Relaxed crystal structures

Sr5P2O2 (P4/mmm), relaxed in r2SCAN:
{"group": "P4/mmm", "cell": {"a": 4.721, "c": 10.374}, "sites": [["Sr", "1a", 0, 0, 0], ["Sr", "2e", 0, 0.5, 0.5], ["Sr", "2h", 0.5, 0.5, 0.2244], ["P", "2g", 0, 0, 0.2882], ["O", "1c", 0.5, 0.5, 0], ["O", "1d", 0.5, 0.5, 0.5]]}

Sr5P2O2 (Pnma), relaxed in r2SCAN:
{"group": "Pnma", "cell": {"a": 6.751, "b": 19.687, "c": 7.041}, "sites": [["P", "8d", 0.493, 0.1077, 0.0176], ["O", "4a", 0, 0, 0], ["O", "4c", 0.9499, 0.25, 0.9272], ["Sr", "8d", 0.2551, 0.9898, 0.2444], ["Sr", "8d", 0.0147, 0.1404, 0.0529], ["Sr", "4c", 0.5915, 0.25, 0.8859]]}

Sr5P2O2 (Pbam), relaxed in r2SCAN:
{"group": "Pbam", "cell": {"a": 6.953, "b": 12.952, "c": 4.922}, "sites": [["P", "4g", 0.3151, 0.3654, 0], ["O", "4h", 0.2684, 0.1276, 0.5], ["Sr", "4g", 0.2861, 0.1064, 0], ["Sr", "4h", 0.086, 0.2871, 0.5], ["Sr", "2b", 0, 0, 0.5]]}

Sr5P2O2 (I4/mmm), relaxed in r2SCAN:
{"group": "I4/mmm", "cell": {"a": 4.926, "c": 56.502}, "sites": [["Sr", "2a", 0, 0, 0], ["O", "4c", 0, 0.5, 0], ["Sr", "8g", 0, 0.5, 0.0415], ["O", "4e", 0, 0, 0.0456], ["P", "4e", 0, 0, 0.423], ["Sr", "4e", 0, 0, 0.0893], ["P", "4e", 0, 0, 0.1428], ["Sr", "4e", 0, 0, 0.3691], ["Sr", "8g", 0, 0.5, 0.18], ["O", "4e", 0, 0, 0.3204], ["P", "4e", 0, 0, 0.2177], ["Sr", "4e", 0, 0, 0.271]]}

Sr7P2O4 (I4/mmm), relaxed in r2SCAN:
{"group": "I4/mmm", "cell": {"a": 5.082, "c": 24.507}, "sites": [["Sr", "2a", 0, 0, 0], ["O", "4c", 0, 0.5, 0], ["Sr", "8g", 0, 0.5, 0.095], ["O", "4e", 0, 0, 0.1041], ["P", "4e", 0, 0, 0.3273], ["Sr", "4e", 0, 0, 0.2038]]}

Sr5P2O2 (Pmn21), relaxed in r2SCAN:
{"group": "Pmn2_1", "cell": {"a": 9.739, "b": 7.002, "c": 6.938}, "sites": [["O", "4b", 0.2282, 0.7496, 0], ["Sr", "2a", 0, 0.7177, 0.901], ["Sr", "4b", 0.2077, 0.0213, 0.2367], ["Sr", "4b", 0.2951, 0.4734, 0.7889], ["P", "2a", 0, 0.2808, 0.0151], ["P", "2a", 0, 0.7834, 0.4805]]}

Sr5P2O2 (Cmmm), relaxed in r2SCAN:
{"group": "Cmmm", "cell": {"a": 9.37, "b": 10.141, "c": 4.687}, "sites": [["Sr", "2a", 0, 0, 0], ["Sr", "4e", 0.25, 0.25, 0], ["Sr", "4h", 0.3143, 0, 0.5], ["P", "4j", 0, 0.2298, 0.5], ["O", "4g", 0.2546, 0, 0]]}

Sr5P2O2 (Pnma), relaxed in r2SCAN:
{"group": "Pnma", "cell": {"a": 7, "b": 4.659, "c": 27.358}, "sites": [["O", "4c", 0.0932, 0.25, 0.0491], ["O", "4c", 0.5554, 0.25, 0.1837], ["Sr", "4c", 0.1944, 0.75, 0.0075], ["Sr", "4c", 0.3799, 0.25, 0.0987], ["Sr", "4c", 0.8894, 0.25, 0.1186], ["Sr", "4c", 0.599, 0.75, 0.1813], ["Sr", "4c", 0.7841, 0.25, 0.2606], ["P", "4c", 0.6226, 0.75, 0.0695], ["P", "4c", 0.0478, 0.75, 0.1952]]}

Sr5P2O2 (Cmcm), relaxed in r2SCAN:
{"group": "Cmcm", "cell": {"a": 4.765, "b": 154.347, "c": 4.882}, "sites": [["Sr", "4c", 0, 0.0084, 0.25], ["Sr", "4c", 0.5, 0.0129, 0.75], ["O", "4c", 0.5, 0.014, 0.25], ["O", "4c", 0, 0.0075, 0.75], ["O", "4c", 0, 0.036, 0.25], ["O", "4c", 0.5, 0.0285, 0.75], ["Sr", "4c", 0.5, 0.0301, 0.25], ["Sr", "4c", 0, 0.0346, 0.75], ["Sr", "4c", 0, 0.0515, 0.25], ["P", "4c", 0.5, 0.0545, 0.75], ["O", "4c", 0, 0.0693, 0.25], ["Sr", "4c", 0.5, 0.0691, 0.25], ["Sr", "4c", 0, 0.069, 0.75], ["P", "4c", 0.5, 0.0829, 0.75], ["Sr", "4c", 0, 0.0871, 0.25], ["Sr", "4c", 0.5, 0.1026, 0.75], ["P", "4c", 0, 0.1067, 0.25], ["O", "4c", 0.5, 0.1207, 0.75], ["Sr", "4c", 0.5, 0.1207, 0.25], ["Sr", "4c", 0, 0.1207, 0.75], ["P", "4c", 0, 0.1347, 0.25], ["Sr", "4c", 0.5, 0.1388, 0.75], ["Sr", "4c", 0, 0.1543, 0.25], ["P", "4c", 0.5, 0.1584, 0.75], ["O", "4c", 0, 0.1724, 0.25], ["Sr", "4c", 0.5, 0.1724, 0.25], ["Sr", "4c", 0, 0.1724, 0.75], ["P", "4c", 0.5, 0.1864, 0.75], ["Sr", "4c", 0, 0.1905, 0.25], ["Sr", "4c", 0.5, 0.206, 0.75], ["P", "4c", 0, 0.2102, 0.25], ["O", "4c", 0.5, 0.2241, 0.75], ["Sr", "4c", 0.5, 0.2241, 0.25], ["Sr", "4c", 0, 0.2241, 0.75], ["P", "4c", 0, 0.2381, 0.25], ["Sr", "4c", 0.5, 0.2422, 0.75]]}

Sr5P2O2 (Ima2), relaxed in r2SCAN:
{"group": "Ima2", "cell": {"a": 19.675, "b": 7.043, "c": 6.752}, "sites": [["P", "8c", 0.1076, 0.0179, 0.493], ["O", "4a", 0, 0, 0.0004], ["O", "4b", 0.25, 0.9269, 0.9501], ["Sr", "8c", 0.99, 0.2521, 0.2488], ["Sr", "8c", 0.1404, 0.0527, 0.0157], ["Sr", "4b", 0.25, 0.8862, 0.5918]]}

Sr5P2O2 (Pbcm), relaxed in r2SCAN:
{"group": "Pbcm", "cell": {"a": 6.755, "b": 14.065, "c": 19.701}, "sites": [["O", "4a", 0, 0, 0], ["O", "4c", 0.4995, 0.25, 0], ["O", "4d", 0.9495, 0.4633, 0.25], ["O", "4d", 0.4485, 0.2867, 0.25], ["Sr", "4d", 0.5912, 0.4436, 0.25], ["Sr", "4d", 0.0903, 0.3062, 0.25], ["Sr", "8e", 0.0164, 0.5256, 0.1404], ["Sr", "8e", 0.5124, 0.2243, 0.1403], ["Sr", "8e", 0.2481, 0.1258, 0.9921], ["Sr", "8e", 0.7482, 0.1241, 0.9887], ["P", "8e", 0.4923, 0.5087, 0.1076], ["P", "8e", 0.9936, 0.2411, 0.1075]]}

Sr5As2O2 (Pbam), relaxed in r2SCAN:
{"group": "Pbam", "cell": {"a": 7.01, "b": 13.259, "c": 4.933}, "sites": [["As", "4g", 0.3104, 0.3645, 0], ["O", "4h", 0.2644, 0.1276, 0.5], ["Sr", "4g", 0.291, 0.1049, 0], ["Sr", "4h", 0.0733, 0.2801, 0.5], ["Sr", "2b", 0, 0, 0.5]]}

Sr5As2O2 (Ima2), relaxed in r2SCAN:
{"group": "Ima2", "cell": {"a": 20.11, "b": 7.053, "c": 6.831}, "sites": [["As", "8c", 0.1085, 0.0136, 0.493], ["O", "4a", 0, 0, -0.001], ["O", "4b", 0.25, 0.9252, 0.9508], ["Sr", "8c", 0.9924, 0.2516, 0.2478], ["Sr", "8c", 0.1408, 0.0427, 0.0117], ["Sr", "4b", 0.25, 0.8843, 0.5973]]}

Sr5P2O2 (Pbam), relaxed in r2SCAN+rVV10:
{"group": "Pbam", "cell": {"a": 6.922, "b": 12.894, "c": 4.9}, "sites": [["P", "4g", 0.3169, 0.3645, 0], ["O", "4h", 0.2701, 0.1267, 0.5], ["Sr", "4g", 0.2886, 0.1055, 0], ["Sr", "4h", 0.0862, 0.2863, 0.5], ["Sr", "2b", 0, 0, 0.5]]}

Sr5P2O2 (Ima2), relaxed in r2SCAN+rVV10:
{"group": "Ima2", "cell": {"a": 19.625, "b": 7.011, "c": 6.72}, "sites": [["P", "8c", 0.1075, 0.0176, 0.493], ["O", "4a", 0, 0, 0.0002], ["O", "4b", 0.25, 0.9268, 0.9498], ["Sr", "8c", 0.9901, 0.2522, 0.2484], ["Sr", "8c", 0.1402, 0.0515, 0.0152], ["Sr", "4b", 0.25, 0.8875, 0.5905]]}

Sr5P2O2 (Pbcm), relaxed in r2SCAN:
{"group": "Pbcm", "cell": {"a": 19.279, "b": 6.832, "c": 6.773}, "sites": [["Sr", "4c", 0.0194, 0.25, 0], ["Sr", "4c", 0.2826, 0.25, 0], ["Sr", "4c", 0.6943, 0.25, 0], ["Sr", "4d", 0.154, 0.5577, 0.25], ["Sr", "4d", 0.438, 0.4572, 0.25], ["P", "4d", 0.1752, 0.0069, 0.25], ["P", "4d", 0.4052, 0.0091, 0.25], ["O", "4d", 0.0334, 0.5199, 0.25], ["O", "4d", 0.2975, 0.5013, 0.25]]}

Sr5P2O2 (P42/mbc), relaxed in r2SCAN:
{"group": "P4_2/mbc", "cell": {"a": 16.097, "c": 6.768}, "sites": [["Sr", "8g", 0.17, 0.67, 0.25], ["Sr", "8h", 0.0205, 0.3676, 0], ["Sr", "8h", 0.2349, 0.8561, 0], ["Sr", "16i", 0.0342, 0.843, 0.2437], ["P", "8h", 0.1448, 0.201, 0], ["P", "8h", 0.1546, 0.5093, 0], ["O", "8h", 0.0959, 0.7458, 0], ["O", "8h", 0.1042, 0.9376, 0]]}

Sr5P2O2 (P42/mbc), relaxed in r2SCAN+rVV10:
{"group": "P4_2/mbc", "cell": {"a": 16.031, "c": 6.74}, "sites": [["Sr", "8g", 0.1705, 0.6705, 0.25], ["Sr", "8h", 0.0201, 0.3678, 0], ["Sr", "8h", 0.235, 0.8561, 0], ["Sr", "16i", 0.0339, 0.8431, 0.2438], ["P", "8h", 0.1447, 0.2011, 0], ["P", "8h", 0.1548, 0.5095, 0], ["O", "8h", 0.0959, 0.7461, 0], ["O", "8h", 0.1037, 0.9375, 0]]}
